Relaxed structures from a DFT study of the 180° domain wall on (10-10) in wurtzite Al0.870Sc0.130N

They can include metastable forms and reference structures, such as a clean host or a free molecule. Learned potentials proposed many of the starting structures, and made any amorphous part.

The alloy with the wall at one place (Al94N108Sc14), relaxed in r2SCAN+rVV10:
216
Lattice="9.9989 0 -0.0083 0 9.4859 0.0016 -0.0211 1.5869 24.6963" pbc="T T T"
N 7.793 8.447 0.84
N 2.804 2.164 0.915
Al 4.676 5.499 0.943
N 7.694 5.458 0.893
Al 9.625 5.459 0.939
N 2.775 5.598 0.891
Al 9.694 8.567 0.919
Al 4.7 2.261 0.972
Al 9.645 2.311 0.964
N 2.7 8.596 0.996
Al 4.62 8.589 0.992
N 7.738 2.4 1.061
Sc 7.215 0.617 1.846
N 0.208 0.696 1.826
Al 2.139 0.679 1.83
N 0.172 3.892 1.832
Sc 2.229 3.886 1.829
Al 7.124 3.957 1.837
N 0.245 7.011 1.845
Al 7.149 6.997 1.795
N 5.15 0.679 1.875
N 5.182 3.892 1.852
Al 2.137 7.047 1.853
N 5.254 7.037 1.857
Al 9.649 3.922 3.645
N 7.765 4.046 3.593
N 7.737 7.037 3.596
Al 9.642 7.032 3.646
N 2.678 0.702 3.676
Al 4.585 0.694 3.683
Al 9.71 0.67 3.68
Al 4.631 3.895 3.706
N 2.745 7.024 3.667
Al 4.647 7.024 3.661
N 7.847 0.552 3.763
N 2.753 3.889 3.823
N 0.216 2.309 4.548
Sc 7.204 2.31 4.537
Al 7.157 5.524 4.541
Al 2.136 2.29 4.597
N 5.11 2.289 4.564
N 0.252 5.473 4.568
Al 2.147 5.479 4.607
N 5.241 5.468 4.587
Al 7.15 8.531 4.571
N 0.276 8.578 4.569
Al 2.158 8.592 4.575
N 5.222 8.595 4.555
N 7.789 5.566 6.305
N 7.793 8.457 6.323
N 2.636 2.272 6.428
Al 4.55 2.293 6.372
N 7.885 2.336 6.417
Al 9.738 2.312 6.395
N 2.715 5.48 6.406
Al 4.611 5.466 6.391
Al 9.676 5.485 6.371
N 2.718 8.607 6.395
Al 4.628 8.594 6.362
Al 9.674 8.56 6.359
N 5.184 0.711 7.165
N 0.167 0.675 7.31
Al 2.1 0.68 7.313
Sc 7.264 0.664 7.314
N 0.232 3.908 7.321
Al 2.151 3.9 7.309
N 5.081 3.867 7.305
N 0.262 7.032 7.314
Al 2.154 7.035 7.31
N 5.233 7.03 7.305
Al 7.151 7.014 7.291
Sc 7.176 3.938 7.356
N 2.613 0.698 9.137
N 2.709 3.896 9.12
N 2.752 7.021 9.104
Al 4.66 6.999 9.135
N 7.744 7 9.102
Al 9.653 7.026 9.105
Sc 4.695 0.709 9.157
Al 9.669 0.695 9.169
Al 4.613 3.906 9.154
Al 9.689 3.897 9.156
N 7.742 0.703 9.333
N 7.814 3.915 9.296
N 0.241 2.287 10.021
Al 2.126 2.325 10
N 0.253 5.489 10.036
Al 2.151 5.47 10.034
N 5.243 5.45 10.049
N 0.23 8.585 10.046
Al 2.126 8.563 10.008
N 5.298 2.431 10.109
Al 7.188 2.351 10.107
Al 7.156 5.47 10.098
N 5.297 8.476 10.109
Al 7.182 8.536 10.07
Al 9.654 2.32 11.817
N 2.79 2.425 11.751
N 2.757 5.46 11.84
Al 9.646 5.474 11.836
N 7.79 8.446 11.817
N 2.763 8.47 11.772
Al 4.667 2.353 11.884
N 7.783 2.42 11.858
Al 4.642 5.451 11.87
N 7.739 5.467 11.917
Al 4.646 8.544 11.874
Al 9.661 8.554 11.861
N 0.279 3.888 12.602
Al 2.185 3.905 12.694
Al 2.171 6.991 12.738
Sc 2.283 10.202 12.748
N 5.227 3.902 12.782
Al 7.145 3.893 12.754
N 0.255 7.011 12.773
N 5.194 7.003 12.771
Al 7.118 7.017 12.757
N 0.062 10.192 12.795
N 5.066 10.185 12.789
Sc 7.309 10.173 12.811
N 7.263 3.733 14.63
N 2.342 3.855 14.595
N 2.285 7.039 14.647
N 7.166 7.202 14.613
Al 5.291 3.834 14.666
Sc 0.208 3.852 14.651
Al 0.34 7.065 14.677
Al 5.265 7.084 14.656
Al 0.281 10.163 14.717
Al 5.261 10.184 14.708
N 2.192 10.209 14.783
N 7.154 10.188 14.854
Al 2.857 5.434 15.494
Al 7.78 2.241 15.648
Al 2.808 2.3 15.584
N 4.705 2.278 15.565
N 4.812 5.464 15.552
Sc 7.681 5.5 15.59
N 9.731 5.586 15.61
Al 2.798 8.621 15.562
N 4.686 8.616 15.591
Al 7.808 8.631 15.603
N 9.703 8.598 15.558
N 9.66 2.151 15.664
N 2.187 5.346 17.251
N 2.158 8.7 17.31
Al 0.302 2.249 17.436
N 2.205 2.28 17.404
Al 5.294 2.278 17.375
Al 0.303 5.449 17.393
Al 5.3 5.46 17.415
Al 0.277 8.633 17.387
Al 5.329 8.609 17.397
N 7.244 8.589 17.419
N 7.197 2.304 17.454
N 7.188 5.441 17.59
Al 2.772 3.871 18.23
N 4.658 3.863 18.161
N 9.73 3.864 18.286
Sc 2.706 7.021 18.334
N 4.79 7.044 18.322
N 9.781 7.034 18.338
Al 2.801 10.179 18.255
N 4.724 10.186 18.296
Al 7.791 10.187 18.306
N 9.686 10.179 18.317
Al 7.831 3.853 18.357
Al 7.824 7.039 18.358
N 2.213 4.031 20.042
N 2.169 10.027 20.022
Al 0.288 3.917 20.119
Sc 5.27 3.879 20.134
N 7.239 7.054 20.14
Al 0.285 10.131 20.114
Al 5.317 10.162 20.125
N 7.235 10.179 20.108
N 7.365 3.852 20.189
Al 0.283 7.047 20.202
Al 5.328 7.071 20.15
N 2.15 7.05 20.317
Al 7.87 2.235 21.025
Sc 2.655 2.258 21.027
N 9.834 2.277 21.036
Al 7.839 5.492 21.028
N 4.728 8.622 21.047
Al 7.794 8.618 21.037
N 4.718 2.163 21.094
Al 2.775 5.501 21.096
N 9.732 5.46 21.071
N 4.659 5.587 21.1
Al 2.819 8.606 21.064
N 9.685 8.617 21.06
N 7.196 2.119 22.779
N 7.16 5.619 22.76
N 7.197 8.612 22.825
Al 5.305 2.199 22.875
Al 0.307 2.302 22.93
N 2.232 5.44 22.928
Al 0.317 5.453 22.909
Al 5.288 5.536 22.863
Al 0.323 8.615 22.864
N 2.217 8.648 22.865
Al 5.306 8.63 22.876
N 2.185 2.288 23.025
N 4.853 3.871 23.741
Sc 7.615 3.894 23.727
N 9.728 7.049 23.738
Al 2.809 7.079 23.727
Al 7.791 7.081 23.705
Al 7.838 10.121 23.686
N 9.758 10.184 23.72
Al 2.843 3.855 23.765
N 9.741 3.883 23.769
N 4.728 7.069 23.756
Al 2.769 10.184 23.806
N 4.697 10.171 23.799

The alloy with the wall at one place (Al94N108Sc14), relaxed in r2SCAN+rVV10:
216
Lattice="9.9989 0 0.0112 0 9.4859 0.001 0.0269 1.5853 24.6982" pbc="T T T"
N 2.699 2.304 0.936
N 7.791 2.422 0.896
N 7.783 8.468 0.873
N 2.583 8.585 0.92
Sc 9.902 8.564 0.911
Al 4.627 2.298 0.953
Al 9.701 2.343 0.959
Al 4.718 5.431 0.974
Al 9.685 5.413 1.023
Al 4.594 8.598 0.959
N 2.817 5.447 1.061
N 7.779 5.441 1.133
Al 2.153 0.734 1.829
N 5.135 0.706 1.797
Sc 7.222 0.693 1.819
N 5.274 3.844 1.847
Al 2.168 3.878 1.843
N 5.245 7.031 1.83
N 0.241 0.837 1.931
N 0.278 3.864 1.873
Al 7.169 3.868 1.886
Al 2.199 6.978 1.918
Al 7.17 7.022 1.88
N 0.333 6.869 1.968
N 2.78 0.58 3.578
Al 4.664 0.676 3.622
N 2.809 3.958 3.594
Al 9.663 0.733 3.75
N 7.734 3.842 3.696
Al 4.689 3.887 3.66
Al 9.651 3.858 3.701
N 2.775 7.028 3.723
Al 4.681 7.013 3.654
N 7.771 7.027 3.699
Al 9.672 6.99 3.729
N 7.78 0.715 3.816
N 5.33 8.601 4.412
N 0.191 2.308 4.63
Sc 2.266 2.276 4.622
N 5.185 2.27 4.601
Al 7.151 2.291 4.623
N 0.257 5.419 4.614
Al 2.175 5.43 4.554
N 5.28 5.449 4.571
Al 7.179 5.439 4.571
N 0.23 8.6 4.595
Al 2.148 8.603 4.557
Al 7.205 8.597 4.586
N 2.804 5.291 6.323
N 2.725 8.747 6.341
N 7.747 2.319 6.405
Al 9.648 2.305 6.444
Al 4.696 5.38 6.395
N 7.744 5.417 6.373
Al 9.644 5.422 6.421
Sc 4.799 8.646 6.399
Al 9.627 8.614 6.432
Al 4.687 2.314 6.485
N 7.663 8.604 6.451
N 2.806 2.283 6.608
N 0.24 0.709 7.311
Al 7.189 0.779 7.323
N 0.252 3.874 7.341
N 5.284 3.869 7.338
Al 7.173 3.868 7.31
Al 7.169 6.949 7.317
N 0.146 7.02 7.308
Sc 2.223 7.006 7.299
Al 2.151 0.722 7.364
N 5.315 0.84 7.44
Al 2.162 3.855 7.353
N 5.238 6.892 7.397
Al 9.69 0.755 9.139
N 7.829 0.869 9.061
N 2.765 3.894 9.147
Al 4.658 3.865 9.146
N 7.769 3.863 9.104
N 7.786 6.858 9.083
N 2.729 0.692 9.193
Al 4.654 0.732 9.211
Al 9.663 3.879 9.169
Al 4.67 7.012 9.218
Al 9.662 6.963 9.156
N 2.783 7.021 9.277
N 0.25 2.305 10.014
Al 2.167 2.328 10.002
Al 7.182 2.332 9.993
N 5.209 5.422 10.037
Al 7.13 5.371 9.975
N 0.141 8.605 10.026
Al 2.145 8.588 10.043
Sc 7.335 8.633 10.009
N 5.244 2.313 10.054
N 0.285 5.433 10.055
Al 2.214 5.433 10.08
N 5.21 8.619 10.057
N 7.227 5.287 11.824
Al 0.337 2.333 11.911
Al 5.395 2.305 11.936
N 7.329 2.3 11.878
N 2.237 2.437 11.862
Al 5.324 5.401 11.919
N 2.226 8.489 11.89
Al 0.329 8.586 11.947
Al 0.398 5.435 11.956
N 2.317 5.436 11.966
Al 5.359 8.637 11.952
N 7.267 8.728 12.036
N 4.769 3.848 12.831
Al 7.873 3.84 12.777
Al 2.876 3.885 12.826
N 9.767 3.88 12.838
Sc 7.805 6.948 12.819
Al 2.88 7.002 12.808
N 4.807 7.02 12.804
Sc 2.785 10.215 12.806
N 4.843 10.223 12.808
N 9.836 10.212 12.843
Al 7.894 10.28 12.815
N 9.872 7.006 12.864
Al 0.369 3.869 14.64
N 2.269 3.862 14.64
Al 5.378 3.864 14.63
N 7.286 3.879 14.579
Al 5.37 10.253 14.623
N 7.256 10.372 14.573
N 7.17 6.876 14.734
Al 0.434 7.02 14.665
N 2.342 7.027 14.656
Al 5.306 6.993 14.661
Al 0.381 10.212 14.692
N 2.259 10.213 14.799
N 4.765 2.311 15.548
Al 7.864 2.365 15.519
Al 2.866 5.425 15.547
N 4.748 5.404 15.527
N 4.809 8.646 15.503
Sc 7.802 8.63 15.519
Al 2.868 2.317 15.582
N 9.778 2.309 15.572
Al 7.865 5.376 15.555
N 9.793 5.446 15.563
Al 2.886 8.62 15.572
N 9.897 8.6 15.578
N 7.226 2.411 17.28
N 7.235 5.322 17.317
Al 5.345 5.404 17.323
Al 0.408 2.307 17.366
N 2.308 2.318 17.384
Al 5.342 2.325 17.358
Al 0.406 5.43 17.36
N 2.298 5.425 17.361
Al 0.474 8.62 17.378
N 2.372 8.619 17.396
Al 5.282 8.631 17.351
N 7.143 8.623 17.411
N 4.76 7.003 18.139
Al 2.877 3.871 18.288
N 4.771 3.872 18.306
Al 7.864 3.858 18.268
N 9.78 3.872 18.28
Al 2.859 7.006 18.255
Sc 7.858 6.987 18.32
N 9.954 7.028 18.289
Al 2.878 10.227 18.288
N 4.806 10.227 18.31
N 9.917 10.198 18.28
Sc 7.828 10.259 18.325
N 2.264 3.847 20.075
Al 5.373 3.836 20.12
N 7.293 3.849 20.088
Al 0.365 3.868 20.081
Al 0.427 7.022 20.112
N 2.378 7.025 20.129
Al 0.399 10.212 20.103
N 2.294 10.235 20.089
Sc 5.243 7.031 20.157
Al 5.349 10.24 20.168
N 7.313 7.022 20.299
N 7.237 10.224 20.279
Al 2.881 2.305 21.011
N 9.777 2.309 20.994
Al 2.849 5.37 21.011
Al 7.893 5.399 21.03
N 9.808 5.445 21.017
N 9.803 8.605 20.978
Al 2.85 8.687 21.002
N 4.78 2.308 21.055
Al 7.865 2.31 21.077
N 4.724 5.294 21.106
Al 7.882 8.643 21.064
N 4.715 8.76 21.119
Al 0.396 2.311 22.782
N 2.286 2.298 22.823
N 2.24 5.308 22.775
N 7.265 5.281 22.777
Al 0.368 5.414 22.839
Al 0.362 8.629 22.781
N 2.234 8.748 22.758
N 7.248 8.746 22.811
Al 5.37 2.294 22.885
N 7.271 2.303 22.895
Al 5.382 5.36 22.863
Al 5.373 8.69 22.88
N 9.79 10.217 23.554
Al 2.858 3.835 23.725
Al 7.907 3.846 23.732
N 9.827 3.845 23.74
Sc 2.767 7.034 23.727
Al 2.839 10.229 23.699
Al 7.9 10.217 23.701
N 4.777 3.847 23.773
N 4.994 7.019 23.763
Sc 7.702 7.018 23.784
N 9.935 7.036 23.789
N 4.752 10.219 23.78

The alloy with the wall at one place (Al94N108Sc14), relaxed in r2SCAN+rVV10:
216
Lattice="9.9989 0 0 0 9.4859 0 0.0545 1.5879 24.6979" pbc="T T T"
N 2.697 2.304 0.931
Al 4.626 2.299 0.947
N 7.79 2.421 0.898
N 7.782 8.468 0.874
N 2.581 8.585 0.917
Sc 9.901 8.564 0.903
Al 9.7 2.342 0.953
Al 4.717 5.431 0.969
Al 9.684 5.413 1.018
Al 4.593 8.599 0.955
N 2.815 5.447 1.058
N 7.778 5.44 1.135
Al 2.151 0.735 1.825
N 5.135 0.708 1.789
Sc 7.222 0.692 1.822
N 5.275 3.844 1.839
Al 2.164 3.877 1.838
N 5.244 7.03 1.822
N 0.238 0.836 1.938
N 0.275 3.863 1.88
Al 7.17 3.867 1.889
Al 2.198 6.979 1.916
Al 7.169 7.022 1.879
N 0.332 6.869 1.974
N 2.779 0.581 3.572
Al 4.663 0.68 3.612
Al 4.687 3.887 3.649
N 2.806 3.957 3.586
Al 4.682 7.013 3.646
Al 9.663 0.733 3.75
N 7.734 3.841 3.703
Al 9.651 3.858 3.704
N 2.775 7.029 3.723
N 7.772 7.027 3.698
Al 9.671 6.99 3.726
N 7.78 0.717 3.821
N 5.337 8.604 4.391
Al 2.164 5.428 4.544
Al 2.136 8.607 4.548
N 0.191 2.305 4.644
Sc 2.263 2.277 4.618
N 5.181 2.275 4.589
Al 7.147 2.29 4.626
N 0.251 5.423 4.628
N 5.285 5.448 4.556
Al 7.183 5.44 4.569
N 0.223 8.599 4.61
Al 7.21 8.598 4.583
N 2.8 5.27 6.301
N 2.714 8.767 6.324
N 7.757 2.313 6.413
Al 4.678 5.363 6.367
N 7.755 5.432 6.382
Al 9.657 5.439 6.444
Sc 4.774 8.664 6.366
Al 4.67 2.328 6.475
Al 9.645 2.299 6.457
N 7.676 8.595 6.455
Al 9.64 8.604 6.459
N 2.804 2.288 6.608
N 0.213 0.71 7.338
Al 2.159 0.728 7.345
Al 7.19 0.77 7.295
N 0.231 3.871 7.329
Al 2.164 3.855 7.327
N 5.283 3.875 7.296
Al 7.189 3.87 7.284
N 5.15 6.896 7.338
N 0.182 7.021 7.346
Sc 2.318 7.004 7.284
Al 7.139 6.955 7.282
N 5.293 0.844 7.365
N 7.276 0.844 9.148
N 7.218 6.872 9.136
Al 0.364 0.713 9.241
N 2.296 0.701 9.241
Al 5.36 0.77 9.224
Al 0.351 3.878 9.223
N 2.267 3.902 9.205
Al 5.367 3.871 9.195
N 7.297 3.852 9.159
Al 0.375 7.017 9.244
Al 5.315 6.958 9.218
N 2.292 7.009 9.326
Al 7.867 5.38 10.034
Sc 7.797 8.61 10.046
Al 2.863 2.33 10.053
N 4.763 2.319 10.1
Al 7.884 2.33 10.055
N 9.775 2.299 10.088
Al 2.859 5.424 10.132
N 4.741 5.41 10.102
N 9.772 5.446 10.116
Al 2.887 8.6 10.1
N 4.828 8.613 10.074
N 9.864 8.608 10.111
N 2.225 2.441 11.823
N 7.219 5.298 11.792
Al 0.353 2.337 11.896
Al 5.398 2.308 11.899
N 7.31 2.305 11.861
Al 0.405 5.44 11.928
N 2.302 5.437 11.945
Al 5.342 5.4 11.894
N 2.3 8.504 11.882
Al 0.411 8.587 11.924
Al 5.349 8.638 11.937
N 7.226 8.732 12.002
N 4.773 3.849 12.823
Al 7.862 3.847 12.781
Al 2.869 3.886 12.824
N 9.768 3.885 12.825
Al 2.885 6.997 12.825
N 4.817 7.011 12.804
Sc 7.81 6.964 12.816
N 9.896 7.02 12.846
Sc 2.784 10.237 12.832
N 4.844 10.232 12.804
N 9.857 10.207 12.829
Al 7.889 10.273 12.806
Al 0.366 3.871 14.635
N 2.27 3.859 14.638
Al 5.374 3.863 14.622
N 7.283 3.881 14.578
Al 5.374 10.254 14.615
N 7.262 10.368 14.565
N 7.178 6.878 14.727
Al 0.435 7.021 14.661
N 2.345 7.025 14.663
Al 5.311 6.991 14.656
Al 0.377 10.211 14.693
N 2.256 10.213 14.815
N 4.766 2.309 15.547
Al 7.865 2.364 15.516
Al 2.869 5.423 15.549
N 4.75 5.403 15.526
N 4.814 8.646 15.501
Sc 7.805 8.63 15.524
Al 2.87 2.317 15.589
N 9.777 2.311 15.562
Al 7.868 5.377 15.553
N 9.794 5.447 15.552
Al 2.89 8.618 15.576
N 9.897 8.598 15.57
N 7.227 2.41 17.277
N 7.237 5.322 17.314
Al 5.347 5.403 17.322
Al 0.408 2.307 17.365
N 2.309 2.319 17.388
Al 5.344 2.325 17.357
Al 0.406 5.43 17.359
N 2.299 5.423 17.362
Al 0.475 8.619 17.379
N 2.374 8.617 17.399
Al 5.283 8.631 17.35
N 7.144 8.622 17.414
N 4.761 7.002 18.138
Al 2.878 3.871 18.29
N 4.772 3.872 18.305
Al 7.864 3.858 18.266
N 9.78 3.872 18.269
Al 2.86 7.005 18.256
Sc 7.859 6.986 18.322
N 9.955 7.027 18.279
Al 2.879 10.227 18.289
N 4.807 10.227 18.309
N 9.918 10.198 18.269
Sc 7.829 10.259 18.326
N 2.264 3.846 20.076
Al 5.374 3.835 20.119
N 7.293 3.849 20.087
Al 0.365 3.867 20.082
Al 0.428 7.022 20.113
N 2.379 7.024 20.13
Al 0.399 10.212 20.104
N 2.294 10.235 20.09
Sc 5.243 7.031 20.156
Al 5.349 10.24 20.168
N 7.314 7.022 20.3
N 7.238 10.224 20.28
Al 2.881 2.305 21.011
N 9.777 2.309 20.983
Al 2.849 5.37 21.011
Al 7.893 5.399 21.031
N 9.807 5.444 21.008
N 9.803 8.605 20.968
Al 2.85 8.686 21.001
N 4.78 2.308 21.053
Al 7.865 2.31 21.078
N 4.725 5.294 21.104
Al 7.883 8.643 21.065
N 4.715 8.76 21.117
Al 0.395 2.311 22.783
N 2.285 2.297 22.821
N 2.239 5.308 22.773
N 7.265 5.281 22.778
Al 0.367 5.414 22.841
Al 0.361 8.629 22.782
N 2.233 8.748 22.757
N 7.249 8.746 22.812
Al 5.37 2.293 22.884
N 7.271 2.303 22.896
Al 5.383 5.36 22.861
Al 5.373 8.69 22.879
N 9.789 10.217 23.545
Al 2.857 3.834 23.723
Al 7.907 3.846 23.734
N 9.827 3.845 23.733
Sc 2.765 7.034 23.725
Al 2.838 10.229 23.697
Al 7.899 10.217 23.702
N 4.775 3.847 23.769
N 4.993 7.019 23.759
Sc 7.703 7.018 23.785
N 9.935 7.036 23.781
N 4.751 10.219 23.777

The alloy with the wall at one place (Al94N108Sc14), relaxed in r2SCAN+rVV10:
216
Lattice="9.9989 0 0 0 9.4859 0 0.0545 1.5879 24.6979" pbc="T T T"
N 2.711 2.303 0.94
N 7.802 2.421 0.899
N 7.794 8.467 0.876
N 2.594 8.584 0.923
Sc 9.913 8.563 0.903
Al 4.639 2.297 0.955
Al 9.712 2.342 0.951
Al 4.729 5.431 0.977
Al 9.695 5.413 1.016
Al 4.605 8.598 0.961
N 2.828 5.446 1.065
N 7.79 5.44 1.137
Al 2.166 0.733 1.833
N 5.148 0.706 1.8
Sc 7.234 0.692 1.823
N 5.287 3.843 1.849
Al 2.18 3.877 1.846
N 5.258 7.03 1.832
N 0.253 0.836 1.934
N 0.29 3.863 1.877
Al 7.182 3.867 1.891
Al 2.211 6.978 1.921
Al 7.183 7.021 1.884
N 0.345 6.868 1.972
N 2.796 0.579 3.581
Al 4.679 0.675 3.625
N 2.825 3.957 3.596
Al 9.679 0.732 3.741
N 7.75 3.841 3.701
Al 4.705 3.886 3.662
Al 9.666 3.857 3.694
N 2.791 7.028 3.725
Al 4.695 7.012 3.656
N 7.787 7.026 3.702
Al 9.687 6.989 3.723
N 7.796 0.713 3.819
N 5.345 8.6 4.415
N 0.207 2.306 4.634
Sc 2.283 2.276 4.627
N 5.203 2.27 4.603
Al 7.169 2.289 4.627
N 0.273 5.418 4.62
Al 2.192 5.429 4.557
N 5.299 5.449 4.572
Al 7.197 5.438 4.577
N 0.247 8.6 4.6
Al 2.166 8.604 4.562
Al 7.221 8.596 4.589
N 2.824 5.291 6.322
N 2.747 8.748 6.345
N 7.767 2.316 6.409
Al 9.667 2.302 6.437
Al 4.714 5.378 6.393
N 7.765 5.416 6.38
Al 9.664 5.42 6.417
Sc 4.819 8.64 6.403
Al 9.643 8.615 6.425
Al 4.707 2.314 6.485
N 7.682 8.602 6.452
N 2.828 2.281 6.61
N 0.258 0.709 7.322
Al 7.217 0.775 7.331
N 0.276 3.867 7.344
N 5.305 3.871 7.339
Al 7.195 3.865 7.316
Al 7.197 6.949 7.327
N 0.16 7.022 7.314
Sc 2.238 7.005 7.301
Al 2.171 0.722 7.372
N 5.34 0.838 7.436
Al 2.189 3.854 7.359
N 5.264 6.882 7.4
Al 9.727 0.745 9.147
N 7.855 0.852 9.075
N 2.787 3.901 9.148
Al 4.694 3.875 9.145
N 7.788 3.856 9.104
N 7.805 6.881 9.1
N 2.74 0.696 9.198
Al 4.664 0.737 9.19
Al 9.691 3.867 9.155
Al 4.69 6.986 9.206
Al 9.69 6.983 9.151
N 2.796 7.005 9.27
Al 2.188 2.334 10.038
Al 7.2 2.326 10.018
Al 7.183 5.372 10.016
Sc 7.278 8.638 10.032
N 0.291 2.305 10.072
N 5.29 2.308 10.054
N 0.309 5.432 10.054
Al 2.203 5.431 10.1
N 5.275 5.419 10.098
N 0.221 8.604 10.062
Al 2.167 8.581 10.076
N 5.198 8.612 10.052
N 7.769 2.292 11.834
Al 4.696 2.362 11.84
N 2.83 2.462 11.786
N 7.849 5.283 11.757
N 2.766 8.47 11.841
Al 9.684 2.281 11.897
N 2.762 5.438 11.916
Al 4.664 5.435 11.907
Al 9.715 5.396 11.857
Al 4.654 8.556 11.866
Al 9.731 8.663 11.938
N 7.852 8.768 11.991
Al 7.208 3.839 12.724
N 5.112 10.206 12.733
Al 7.122 10.283 12.738
N 0.265 3.853 12.775
Al 2.183 3.89 12.771
N 5.287 3.876 12.764
N 0.2 7.008 12.786
Al 2.181 6.987 12.776
N 5.201 7.015 12.78
Sc 7.319 6.969 12.77
N 0.285 10.228 12.815
Sc 2.408 10.227 12.8
N 7.313 3.89 14.606
N 7.175 10.388 14.58
Al 0.347 3.863 14.671
N 2.268 3.862 14.673
Al 5.379 3.874 14.652
Al 0.377 7.018 14.698
N 2.298 7.023 14.677
Al 5.305 7.001 14.677
Al 0.406 10.218 14.709
Al 5.285 10.253 14.652
N 7.205 6.897 14.773
N 2.305 10.216 14.849
Al 7.858 2.358 15.503
Al 2.863 5.428 15.538
N 4.743 5.414 15.525
N 4.784 8.635 15.51
Sc 7.808 8.67 15.498
Al 2.869 2.333 15.601
N 4.75 2.331 15.556
N 9.767 2.296 15.567
Al 7.873 5.381 15.564
N 9.781 5.442 15.566
Al 2.875 8.601 15.581
N 9.891 8.615 15.573
N 7.227 2.41 17.276
N 7.229 5.321 17.323
Al 5.343 5.407 17.328
Al 0.404 2.305 17.376
N 2.302 2.322 17.399
Al 5.345 2.329 17.364
Al 0.41 5.43 17.371
N 2.301 5.426 17.364
Al 0.471 8.621 17.388
N 2.366 8.614 17.408
Al 5.283 8.633 17.353
N 7.143 8.634 17.398
N 4.761 7.006 18.142
Al 2.876 3.874 18.296
N 4.77 3.874 18.309
Al 7.862 3.858 18.268
N 9.779 3.872 18.273
Al 2.859 7.005 18.262
Sc 7.852 6.994 18.31
N 9.95 7.027 18.281
Al 2.876 10.227 18.291
N 4.805 10.229 18.31
N 9.915 10.198 18.276
Sc 7.826 10.261 18.326
N 2.266 3.848 20.082
Al 5.376 3.836 20.123
N 7.295 3.847 20.091
Al 0.367 3.867 20.087
Al 0.427 7.022 20.115
N 2.38 7.024 20.135
Al 0.401 10.212 20.109
N 2.297 10.234 20.095
Sc 5.248 7.031 20.16
Al 5.35 10.24 20.171
N 7.318 7.024 20.295
N 7.238 10.224 20.282
Al 2.885 2.305 21.015
N 9.78 2.309 20.987
Al 2.853 5.371 21.016
Al 7.897 5.401 21.029
N 9.811 5.445 21.01
N 9.806 8.605 20.971
Al 2.853 8.686 21.005
N 4.784 2.308 21.058
Al 7.869 2.309 21.08
N 4.729 5.295 21.109
Al 7.886 8.643 21.065
N 4.719 8.759 21.121
Al 0.402 2.311 22.786
N 2.292 2.297 22.827
N 2.247 5.308 22.781
N 7.272 5.282 22.778
Al 0.374 5.415 22.842
Al 0.369 8.629 22.784
N 2.24 8.747 22.763
N 7.255 8.746 22.813
Al 5.377 2.293 22.888
N 7.278 2.303 22.899
Al 5.39 5.36 22.866
Al 5.38 8.69 22.882
N 9.797 10.217 23.547
Al 2.866 3.834 23.73
Al 7.915 3.846 23.735
N 9.834 3.845 23.732
Sc 2.775 7.034 23.731
Al 2.848 10.228 23.703
Al 7.907 10.216 23.704
N 4.785 3.846 23.776
N 5.003 7.02 23.765
Sc 7.71 7.018 23.787
N 9.943 7.036 23.782
N 4.76 10.219 23.782
